Relaxed structures from a DFT study of an O vacancy near the interface of SiO2 on 4H-SiC(1-100)

They can include metastable forms and reference structures, such as a clean host or a free molecule. Learned potentials proposed many of the starting structures, and made any amorphous part.

A periodic cell (C160H8O137Si224), relaxed in HSE06:
529
Lattice="12.3112 10.0772 0 -12.3112 10.0772 0 -0.1149 0.7693 25.09" pbc="T T T"
Si -4.689 5.169 0.198
Si 4.529 5.276 0.19
C -4.547 7.074 0.21
C 7.755 7.061 0.227
C -7.708 7.194 0.166
C 4.61 7.189 0.166
H -9.276 10.031 0.187
H 3.04 10.024 0.186
Si -4.69 15.234 0.209
Si 4.522 15.358 0.18
C 1.484 17.265 0.235
Si 1.482 5.289 0.327
C 1.493 7.178 0.251
Si 1.473 15.377 0.328
Si -1.564 5.143 0.367
C -1.568 7.034 0.378
Si -1.565 15.221 0.367
C -1.576 17.114 0.372
Si 3.029 2.783 1.135
C -3.161 4.54 1.142
Si -9.26 7.763 1.134
Si -6.147 7.77 1.063
Si 3.06 7.759 1.14
Si 6.164 7.766 1.074
Si 6.096 12.767 1.148
Si 3.024 12.865 1.122
C -6.239 14.649 1.071
C -3.159 14.615 1.147
C 6.071 14.654 1.058
Si -0.016 2.648 1.173
Si -3.127 2.695 1.241
C -0.01 4.534 1.186
C 3.036 4.675 1.198
Si -3.096 7.755 1.211
Si -0.029 7.756 1.194
Si 9.211 7.752 1.215
C -9.268 9.63 1.209
C -0.074 9.634 1.208
C 3.046 9.627 1.21
C 9.193 9.649 1.198
C -6.143 9.653 1.175
C -3.118 9.651 1.196
C 6.17 9.651 1.177
Si -0.016 12.723 1.169
Si -6.215 12.765 1.155
Si -3.125 12.77 1.242
C -0.013 14.612 1.187
C 3.031 14.758 1.191
Si -0.034 17.838 1.185
C -0.076 19.716 1.206
C 1.53 2.086 2.041
Si -7.718 10.278 2.033
Si 4.594 10.279 2.033
C -7.761 12.176 2.017
C 1.531 12.163 2.036
C 4.548 12.179 2.007
C -1.568 2.079 2.083
Si -10.811 10.271 2.052
Si -4.645 10.265 2.102
Si -1.586 10.261 2.107
Si 1.502 10.27 2.051
Si 7.666 10.265 2.104
Si 10.724 10.262 2.108
C -4.677 12.16 2.08
C -1.566 12.155 2.083
C 7.632 12.162 2.079
Si -6.201 5.216 2.879
Si -3.13 5.211 2.925
Si 6.11 5.215 2.888
C -6.161 7.115 2.86
C 3.057 7.137 2.929
C 6.149 7.114 2.869
Si -3.13 15.287 2.928
C -0.026 17.178 2.946
C 3.052 17.216 2.922
Si -0.026 5.199 2.957
Si 3.047 5.25 2.959
C -3.101 7.106 2.959
C -0.023 7.099 2.953
Si -0.028 15.277 2.956
Si 3.045 15.329 2.954
C -3.102 17.183 2.963
Si -1.569 2.703 3.842
Si 1.514 2.706 3.823
C -4.667 4.593 3.806
C -1.583 4.59 3.823
C 1.513 4.596 3.85
C 4.586 4.599 3.815
Si -4.646 7.734 3.817
Si -1.561 7.73 3.844
Si 1.516 7.746 3.831
Si 7.665 7.734 3.822
Si -7.707 7.751 3.785
Si 4.605 7.752 3.793
C -10.811 9.634 3.829
C -7.715 9.639 3.811
C 1.503 9.634 3.829
C 4.597 9.64 3.813
Si -7.74 12.786 3.806
Si -4.658 12.782 3.837
Si -1.567 12.779 3.841
Si 1.515 12.783 3.819
Si 4.57 12.786 3.8
Si 7.652 12.783 3.836
C -4.666 14.67 3.811
C -1.582 14.667 3.824
C 1.512 14.673 3.846
C 4.585 14.677 3.808
Si -1.562 17.808 3.844
Si 1.513 17.824 3.827
C -4.641 9.622 3.855
C -1.572 9.619 3.862
C 7.67 9.622 3.857
C 10.738 9.62 3.862
Si -0.03 0.184 4.727
C -0.029 2.081 4.714
Si -9.262 10.261 4.702
Si -6.186 10.263 4.711
Si -3.105 10.258 4.738
Si -0.028 10.261 4.726
Si 3.05 10.261 4.704
Si 6.125 10.264 4.714
Si 9.205 10.258 4.74
C -9.267 12.157 4.704
C -6.198 12.157 4.695
C -3.109 12.155 4.721
C -0.027 12.158 4.712
C 3.045 12.157 4.701
C 6.111 12.157 4.693
C 9.2 12.156 4.721
Si -4.652 5.225 5.588
Si -1.573 5.225 5.6
Si 1.507 5.226 5.622
Si 4.589 5.227 5.589
C -7.712 7.123 5.572
C -4.642 7.117 5.592
C -1.563 7.115 5.614
C 1.514 7.12 5.614
C 4.6 7.124 5.58
C 7.669 7.117 5.598
Si -4.651 15.303 5.591
Si -1.573 15.302 5.6
Si 1.507 15.303 5.618
Si 4.589 15.304 5.584
C -1.564 17.192 5.615
C 1.512 17.198 5.609
Si -0.035 2.707 6.485
C -3.106 4.594 6.482
C -0.043 4.596 6.5
C 3.053 4.596 6.499
Si -6.177 7.745 6.472
Si -3.102 7.743 6.491
Si -0.029 7.742 6.505
Si 3.061 7.742 6.488
Si 6.135 7.745 6.479
C -9.263 9.631 6.479
C -6.178 9.632 6.481
C -3.096 9.631 6.505
C -0.029 9.63 6.5
C 3.049 9.631 6.483
C 6.133 9.632 6.485
C 9.214 9.631 6.509
Si -9.268 12.783 6.473
Si -6.186 12.782 6.46
Si -3.101 12.783 6.492
Si -0.034 12.784 6.484
Si 3.043 12.782 6.471
Si 6.124 12.781 6.459
Si 9.209 12.782 6.493
C -6.19 14.669 6.468
C -3.106 14.672 6.484
C -0.042 14.673 6.498
C 3.054 14.673 6.494
C 6.121 14.668 6.464
Si -3.103 17.82 6.495
Si -0.03 17.819 6.504
Si 3.06 17.819 6.481
C -0.03 19.707 6.5
C -7.722 12.155 7.325
C 4.588 12.154 7.325
C -1.561 2.088 7.396
C 1.497 2.08 7.356
Si -10.804 10.263 7.373
Si -7.72 10.26 7.35
Si -4.638 10.264 7.369
Si -1.558 10.266 7.396
Si 1.508 10.262 7.376
Si 4.591 10.26 7.357
Si 7.673 10.263 7.375
Si 10.753 10.267 7.398
C -4.646 12.157 7.351
C -1.56 12.165 7.394
C 1.498 12.156 7.356
C 7.664 12.157 7.353
C -6.165 7.116 8.24
C 6.148 7.118 8.249
Si -6.187 15.303 8.235
Si 6.124 15.302 8.23
Si -3.101 5.228 8.261
Si -0.049 5.226 8.282
Si 3.056 5.224 8.284
C -3.098 7.121 8.266
C -0.035 7.119 8.289
C 3.066 7.118 8.275
Si -3.1 15.306 8.262
Si -0.048 15.303 8.28
Si 3.055 15.3 8.278
C -3.099 17.199 8.271
C -0.037 17.196 8.288
C 3.063 17.195 8.267
Si 1.488 2.698 9.123
C -4.654 4.595 9.092
C 1.49 4.589 9.148
Si -7.686 7.732 9.136
Si -4.634 7.749 9.146
Si 4.627 7.733 9.148
C -7.71 9.616 9.114
C -4.627 9.634 9.139
C 4.6 9.616 9.123
C 7.685 9.634 9.147
Si -7.715 12.784 9.075
Si -4.645 12.786 9.117
Si 1.489 12.774 9.123
Si 4.594 12.782 9.076
Si 7.665 12.785 9.119
C -4.653 14.674 9.095
C 1.491 14.665 9.144
Si 1.515 17.821 9.149
Si -1.558 2.714 9.184
C -1.583 4.606 9.21
C 4.611 4.596 9.166
Si -1.578 7.749 9.182
Si 1.516 7.743 9.153
Si 7.678 7.749 9.157
C -10.807 9.63 9.15
C -1.551 9.638 9.174
C 1.504 9.63 9.155
C 10.76 9.638 9.176
Si -1.557 12.791 9.181
C -1.582 14.683 9.208
C 4.61 14.671 9.162
Si -1.578 17.826 9.184
C -9.256 12.125 9.903
C 3.054 12.124 9.906
Si -9.246 10.228 9.996
Si 3.063 10.227 10.006
Si -6.178 10.266 9.984
Si -3.091 10.276 10.041
Si 6.133 10.264 9.994
Si 9.222 10.275 10.047
C -6.198 12.149 9.95
C 6.111 12.147 9.953
C -3.113 12.158 10.014
C 9.198 12.158 10.017
C -0.012 2.098 10.104
Si -0.02 10.27 10.083
C -0.012 12.175 10.102
Si -0.018 20.348 10.082
Si -4.661 5.235 10.836
Si -4.658 15.314 10.84
Si 1.484 5.236 10.913
C -7.641 7.114 10.92
C -4.627 7.135 10.928
C 1.522 7.127 10.93
C 4.676 7.117 10.936
C 7.687 7.136 10.943
Si 1.485 15.312 10.909
C 1.521 17.203 10.925
Si 4.654 5.223 10.977
Si -1.593 5.258 11.015
C -1.598 7.152 10.988
Si -1.591 15.335 11.012
Si 4.65 15.298 10.971
C -1.597 17.229 10.991
Si -9.27 12.78 11.598
Si 3.038 12.777 11.602
C 3.038 4.59 11.733
C -6.167 9.681 11.748
Si -6.238 12.756 11.701
Si 6.07 12.754 11.703
C 3.036 14.665 11.732
C -3.191 4.567 11.779
Si 3.115 7.697 11.771
Si -6.132 7.807 11.819
Si -0.028 7.762 11.804
Si 6.187 7.809 11.847
C -9.227 9.57 11.773
C 3.079 9.57 11.789
C -3.085 9.699 11.831
C 6.145 9.682 11.763
C 9.231 9.699 11.839
Si -3.098 12.764 11.784
Si 9.213 12.765 11.788
C -6.099 14.628 11.849
C -3.187 14.642 11.775
C 6.209 14.627 11.842
Si -0.025 17.839 11.803
Si 3.114 17.774 11.76
Si -0.008 2.754 11.918
C -0.044 4.649 11.922
Si -3.135 7.822 11.864
C -0.015 9.626 11.882
Si -0.01 12.829 11.915
C -0.042 14.725 11.916
Si -3.13 17.9 11.878
C -0.008 19.704 11.88
C 1.623 2.056 12.643
Si -7.713 10.282 12.632
Si 4.595 10.284 12.645
C 1.617 12.13 12.644
C -7.791 12.171 12.573
C -4.704 12.202 12.626
C 4.517 12.173 12.583
C 7.607 12.204 12.626
C -1.57 2.089 12.709
Si -10.725 10.229 12.67
Si 1.574 10.224 12.684
Si -4.659 10.335 12.659
Si 7.657 10.339 12.668
C -1.572 12.166 12.705
Si -1.545 10.294 12.79
Si 10.777 10.294 12.791
O -3.62 4.946 13.13
O -3.609 15.026 13.127
O 3.284 6.923 13.222
O 3.28 17.003 13.212
O -0.075 7.1 13.303
O -0.077 17.177 13.302
Si 2.99 5.334 13.437
O -5.923 7.507 13.447
Si 2.986 15.415 13.434
O 6.412 7.526 13.481
O -3.338 7.57 13.494
Si -5.147 14.527 13.508
Si 7.15 14.526 13.503
O -3.321 17.657 13.514
Si 0.083 5.507 13.608
Si 0.081 15.582 13.601
H -1.637 2.481 13.733
H -1.639 12.557 13.729
O 2.132 2.527 13.924
O 2.121 12.607 13.924
O -4.989 12.916 13.863
O 7.314 12.916 13.863
H -7.673 9.83 14.037
H 4.633 9.834 14.051
Si -8.539 12.857 14.108
Si 3.759 12.862 14.115
O 1.566 5.247 14.179
O -10.524 9.736 14.199
O -4.7 9.729 14.173
O 1.738 9.724 14.216
O 7.63 9.747 14.188
O 1.562 15.331 14.178
O 4.006 4.405 14.308
Si -4.652 8.102 14.319
O 3.993 14.485 14.313
Si 7.689 8.124 14.354
O -1.482 9.843 14.368
O 10.867 9.833 14.366
O -5.705 5.12 14.83
O -0.914 5.093 14.807
O -0.925 15.152 14.786
O -5.651 15.205 14.85
O -8.085 12.166 15.468
O 4.186 12.174 15.485
Si -10.456 9.028 15.642
O 2.806 7.753 15.742
Si 1.771 9.006 15.659
O 2.887 17.85 15.725
O -4.653 7.823 15.909
O 0.247 8.521 15.944
Si -1.115 9.407 15.891
O 0.338 18.629 15.945
Si -1.044 19.471 15.878
O 7.727 7.884 15.961
Si -0.963 14.718 16.342
O -1.256 3.079 16.426
Si -0.946 4.668 16.367
O 5.092 6.435 16.434
O -1.244 13.126 16.408
Si 6.129 15.226 16.369
Si -6.193 15.261 16.366
O -7.191 6.41 16.507
O -2.348 8.667 16.594
O -2.207 18.626 16.58
O -9.936 10.128 16.721
O 2.291 10.1 16.748
Si 4.003 7.543 16.827
O -0.776 10.665 16.827
O 11.51 10.672 16.822
Si -8.271 7.541 16.852
Si -8.079 12.916 16.902
Si 4.201 12.922 16.92
O -6.813 13.887 16.944
O 5.494 13.862 16.958
O 2.963 3.816 17.088
O 0.481 4.905 17.13
O -2.139 5.425 17.125
O -7.617 9.027 17.124
O 4.638 9.041 17.089
O 2.962 13.939 17.121
O 0.451 14.987 17.115
O -2.194 15.436 17.077
O -4.828 5.222 17.189
Si -3.8 8.341 17.225
Si 8.662 8.31 17.259
O -4.89 15.39 17.261
Si -0.615 2.026 17.469
Si -0.594 12.095 17.47
Si -8.65 10.164 17.718
Si 3.597 10.155 17.718
O 0.948 12.497 17.737
O 0.927 2.41 17.754
Si 1.552 3.904 17.843
Si 1.531 14.006 17.845
O -8.05 11.656 17.919
O 4.185 11.652 17.927
Si -3.496 5.512 18
O -4.527 9.619 17.96
Si -3.502 15.561 18.012
O 8.165 9.63 18.095
O 3.284 7.113 18.216
O 3.257 17.219 18.216
O -3.642 7.12 18.313
O -3.537 17.17 18.355
O -1.323 2.148 18.912
O -1.284 12.235 18.916
O -3.466 14.393 19.147
O -3.453 4.367 19.158
O -9.092 9.638 19.183
O 3.194 9.599 19.186
O 1.849 4.337 19.368
O 1.776 14.45 19.375
Si -4.315 10.173 19.504
Si 3.349 8.023 19.557
Si -9.038 8.056 19.556
O -2.742 9.768 19.646
Si 8.271 10.127 19.676
O -4.453 11.831 19.797
O 8.062 11.813 19.893
O -7.599 7.769 20.231
O 4.829 7.794 20.151
Si -3.784 13.294 20.326
O -0.611 8.16 20.371
O -5.343 9.279 20.447
Si 8.603 13.349 20.356
O 1.93 17.8 20.359
O -0.801 18.28 20.351
Si -1.035 2.199 20.511
O 2.091 7.613 20.457
O 7.081 9.26 20.474
Si -1.043 12.252 20.518
Si 10.419 9.422 20.678
Si -1.637 9.378 20.755
Si 1.237 4.327 20.863
Si 1.156 14.476 20.867
O 0.266 3.033 20.963
O 0.416 5.724 21.049
O -0.774 10.732 21.021
O 11.352 10.733 20.986
O 0.156 13.21 21.005
O 0.337 15.877 21.028
Si 0.487 17.5 21.023
O -2.316 2.962 21.12
Si 0.625 7.337 21.072
Si -6.255 8.055 21.081
Si 6.124 8.06 21.077
O -2.431 12.844 21.091
O -5.433 6.661 21.249
O 6.903 6.644 21.266
O -4.54 14.239 21.448
O 7.78 14.262 21.454
O 2.386 14.275 21.941
O 2.446 4.142 21.957
O -2.617 8.99 21.971
O 9.56 8.995 21.981
Si -4.536 5.656 22.169
Si -4.529 15.703 22.182
O -3.104 6.449 22.343
O -3.098 16.499 22.368
O 5.489 8.358 22.529
O 0.587 18.025 22.539
O 0.646 7.879 22.581
O -6.812 8.363 22.558
Si -2.941 7.898 23.082
O -9.383 8.961 23.121
O 2.938 8.976 23.14
Si -2.979 17.96 23.093
Si 2.745 4.506 23.506
Si 2.717 14.608 23.492
Si -7.848 8.937 23.63
Si 4.478 8.931 23.625
Si 1.389 18.875 23.633
O -5.006 5.478 23.724
Si 1.408 8.786 23.658
O -11.546 10.316 23.697
O 0.753 10.29 23.697
O -5.002 15.529 23.737
O 4.092 5.417 23.771
O -7.359 10.501 23.764
O 4.97 10.493 23.759
O 4.071 15.51 23.759
O 1.46 5.415 23.921
O -4.305 8.246 23.932
O 7.968 8.222 23.944
O -1.823 10.944 23.915
O 10.492 10.948 23.915
O -4.671 10.979 23.882
O 7.648 10.974 23.884
O 1.435 15.515 23.919
H -1.633 5.498 24.046
H -1.63 15.572 24.047
O -1.663 8.103 24.063
O -1.694 18.191 24.057
Si -0.331 1.04 24.581
O 2.86 3.262 24.581
Si -0.333 11.108 24.581
Si -6.146 11.195 24.574
Si 6.174 11.192 24.575
Si -3.246 11.283 24.622
Si 9.07 11.282 24.624
O 2.842 13.358 24.563
O -0.095 2.656 24.784
O -0.095 12.724 24.783
O -6.356 12.802 24.767
O 5.96 12.799 24.763
O -3.232 12.902 24.832
O 9.079 12.901 24.833
